Relaxed surfaces of ZnCFe3 (Pm-3m)

Miller indices refer to the conventional cell with roughly a = 3.7 Å. A slab's termination, or an adsorbate's site, needn't be the most stable one. Unless it was free, the lattice is the bulk crystal's, which may come from another functional.

A (100) slab (3 C, 9 Fe and 3 Zn atoms, net moment 22 μB), relaxed in r2SCAN with the first 5 atoms held:
15
Lattice="3.8112 0 0 0 3.8112 0 0 0 23.6681" pbc="T T F"
Fe 1.906 0 10.881
Fe 0 1.906 10.881
C 1.906 1.906 10.881
Zn 0 0 12.787
Fe 1.906 1.906 12.787
C 1.906 1.906 6.904
Fe 1.906 0 7.26
Fe 0 1.906 7.26
Zn 0 0 9.033
Fe 1.906 1.906 8.951
Fe 1.906 0 14.714
Fe 0 1.906 14.714
C 1.906 1.906 14.663
Zn 0 0 16.586
Fe 1.906 1.906 16.605

A (210) slab (14 C, 42 Fe and 14 Zn atoms, net moment 100.7 μB), relaxed in r2SCAN with the first 24 atoms held:
70
Lattice="7.6225 0 0 0 8.5222 0 0 0 26.0711" pbc="T T F"
Fe 1.906 2.557 11.331
Fe 5.717 2.557 11.331
Zn 0 6.818 11.331
Zn 3.811 6.818 11.331
Fe 0 0.852 12.183
C 1.906 0.852 12.183
Fe 3.811 0.852 12.183
C 5.717 0.852 12.183
Fe 1.906 5.113 12.183
Fe 5.717 5.113 12.183
Zn 0 3.409 13.036
Zn 3.811 3.409 13.036
Fe 1.906 7.67 13.036
Fe 5.717 7.67 13.036
Fe 1.906 1.704 13.888
Fe 5.717 1.704 13.888
Fe 0 5.966 13.888
C 1.906 5.966 13.888
Fe 3.811 5.966 13.888
C 5.717 5.966 13.888
Zn 0 0 14.74
Zn 3.811 0 14.74
Fe 1.906 4.261 14.74
Fe 5.717 4.261 14.74
Zn 3.811 3.159 7.522
Fe 2.548 5.662 7.652
Fe 5.075 5.662 7.652
Zn 0 5.063 7.969
Fe 2.047 0.982 8.163
Fe 5.576 0.982 8.163
C 1.926 7.555 8.443
C 5.696 7.555 8.443
Fe 0 7.665 8.554
Fe 1.719 3.443 8.842
Fe 5.903 3.443 8.842
Fe 3.811 7.534 8.879
Zn 0 1.694 9.563
Fe 3.811 4.734 9.643
Zn 3.811 1.751 9.731
Fe 1.673 6.061 9.749
Fe 5.95 6.061 9.749
Fe 1.862 8.505 10.383
Fe 5.761 8.505 10.383
C 2.022 4.291 10.499
C 5.601 4.291 10.499
Fe 0 4.239 10.633
Fe 0 2.494 15.428
C 1.926 2.473 15.635
C 5.697 2.473 15.635
Fe 3.811 2.579 15.618
Fe 1.933 6.897 15.571
Fe 5.69 6.897 15.571
Zn 0 4.987 16.332
Zn 3.811 5.12 16.337
Fe 1.943 0.751 16.579
Fe 5.68 0.751 16.579
Fe 0 7.484 17.117
Fe 1.882 3.274 17.377
Fe 5.741 3.274 17.377
Fe 3.811 7.766 17.356
C 1.898 7.593 17.462
C 5.724 7.593 17.462
Fe 1.882 5.736 17.781
Fe 5.741 5.736 17.781
Zn 0 1.638 17.926
Zn 3.811 1.689 18.047
Fe 3.811 4.1 18.741
Fe 0 4.013 18.805
C 1.901 4.301 18.985
C 5.722 4.301 18.985

A (111) slab (10 C, 30 Fe and 10 Zn atoms, net moment 73.9 μB), relaxed in r2SCAN:
50
Lattice="5.3899 0 0 0 9.3356 0 0 0 25.1421" pbc="T T F"
C 0 9.304 7.177
Fe 1.366 0.75 8.08
Fe 4.023 0.75 8.08
Zn 0 3.115 8.099
Fe 1.489 5.443 8.1
Fe 3.901 5.443 8.1
Fe 0 7.738 8.094
Zn 2.695 7.79 8.116
Fe 2.695 3.274 8.351
C 0 6.106 9.094
C 2.695 1.572 9.201
Zn 0 0.002 10.333
Fe 2.695 0.044 10.344
Fe 1.271 6.988 10.3
Fe 4.119 6.988 10.3
Fe 1.344 2.332 10.424
Fe 4.046 2.332 10.424
Fe 0 4.666 10.378
Zn 2.695 4.699 10.427
C 2.695 7.742 11.326
C 0 3.163 11.568
Fe 1.377 8.496 12.495
Fe 4.013 8.496 12.495
Fe 0 1.556 12.571
Zn 2.695 1.556 12.571
Fe 1.377 3.952 12.647
Fe 4.013 3.952 12.647
Zn 0 6.224 12.571
Fe 2.695 6.224 12.571
C 0 9.285 13.575
C 2.695 4.706 13.816
Fe 1.344 0.78 14.718
Fe 4.046 0.78 14.718
Zn 2.695 7.748 14.716
Zn 0 3.11 14.809
Fe 2.695 3.068 14.798
Fe 1.271 5.46 14.843
Fe 4.119 5.46 14.843
Fe 0 7.781 14.764
C 2.695 1.539 15.941
C 0 6.341 16.048
Fe 2.695 9.174 16.791
Fe 0 4.709 17.048
Zn 2.695 4.657 17.026
Fe 1.489 7.005 17.042
Fe 3.901 7.005 17.042
Zn 0 9.332 17.043
Fe 1.366 2.362 17.062
Fe 4.023 2.362 17.062
C 0 3.143 17.965

A (110) slab (8 C, 24 Fe and 8 Zn atoms, net moment 60.8 μB), relaxed in r2SCAN:
40
Lattice="5.3899 0 0 0 7.6225 0 0 0 24.9198" pbc="T T F"
Fe 1.192 5.717 7.312
Fe 4.198 5.717 7.312
C 2.695 1.906 8.242
Zn 0 0.019 8.411
Fe 2.695 0.067 8.395
Fe 2.695 3.744 8.395
Zn 0 3.792 8.411
C 2.695 5.717 8.422
Fe 1.314 1.906 9.573
Fe 4.076 1.906 9.573
Fe 1.388 5.717 9.855
Fe 4.002 5.717 9.855
C 0 1.906 10.989
Zn 2.695 0.056 11.074
Zn 2.695 3.755 11.074
C 0 5.717 11.143
Fe 0 0.018 11.161
Fe 0 3.794 11.161
Fe 1.308 1.906 12.431
Fe 4.082 1.906 12.431
Fe 1.387 5.717 12.489
Fe 4.003 5.717 12.489
C 2.695 1.906 13.776
Fe 2.695 3.829 13.759
Zn 0 3.867 13.846
Zn 0 7.566 13.846
Fe 2.695 7.605 13.759
C 2.695 5.717 13.931
Fe 1.307 1.906 15.065
Fe 4.083 1.906 15.065
Fe 1.381 5.717 15.346
Fe 4.009 5.717 15.346
C 0 1.906 16.497
Zn 2.695 3.831 16.509
Fe 0 3.878 16.525
Fe 0 7.555 16.525
Zn 2.695 7.603 16.509
C 0 5.717 16.677
Fe 1.503 1.906 17.608
Fe 3.887 1.906 17.608

A (100) slab (12 C, 36 Fe and 12 Zn atoms, net moment 86.7 μB), relaxed in r2SCAN:
60
Lattice="3.8112 0 0 0 15.245 0 0 0 25.5737" pbc="T T F"
Fe 1.906 10.24 7.061
Zn 0 11.726 7.19
Fe 1.906 13.405 7.251
Zn 0 15.056 7.305
C 1.906 1.977 8.812
C 1.906 5.66 8.756
C 1.906 9.358 8.783
Fe 1.906 0.088 8.93
Fe 0 9.563 8.852
Fe 0 1.935 9.069
Fe 0 5.616 9.129
Fe 1.906 11.381 9.141
C 1.906 13.366 9.143
Fe 1.906 3.812 9.196
Fe 0 13.322 9.244
Fe 1.906 7.509 9.258
Fe 1.906 5.636 10.791
Fe 1.906 9.499 10.781
Zn 0 0.002 10.946
Fe 1.906 1.842 10.871
Zn 0 3.738 10.941
Zn 0 7.617 10.872
Zn 0 11.356 10.94
Fe 1.906 13.36 11.016
Fe 1.906 7.582 12.645
C 1.906 5.654 12.668
C 1.906 9.472 12.724
C 1.906 1.849 12.85
Fe 0 1.85 12.799
Fe 1.906 3.739 12.777
Fe 0 5.687 12.77
Fe 0 9.473 12.775
Fe 1.906 11.361 12.797
Fe 0 13.309 12.804
C 1.906 13.276 12.905
Fe 1.906 15.205 12.929
Zn 0 3.734 14.634
Fe 1.906 5.738 14.558
Zn 0 7.624 14.627
Zn 0 11.36 14.633
Fe 1.906 9.464 14.702
Zn 0 15.24 14.701
Fe 1.906 1.876 14.792
Fe 1.906 13.259 14.783
Fe 0 5.7 16.33
Fe 1.906 15.131 16.316
Fe 1.906 3.759 16.433
C 1.906 5.744 16.431
Fe 1.906 11.435 16.377
Fe 0 13.238 16.445
Fe 0 9.557 16.505
Fe 1.906 7.71 16.644
Fe 0 1.94 16.722
C 1.906 1.736 16.79
C 1.906 9.599 16.762
C 1.906 13.282 16.817
Fe 1.906 5.783 18.323
Zn 0 7.433 18.268
Zn 0 4.103 18.384
Fe 1.906 2.617 18.513
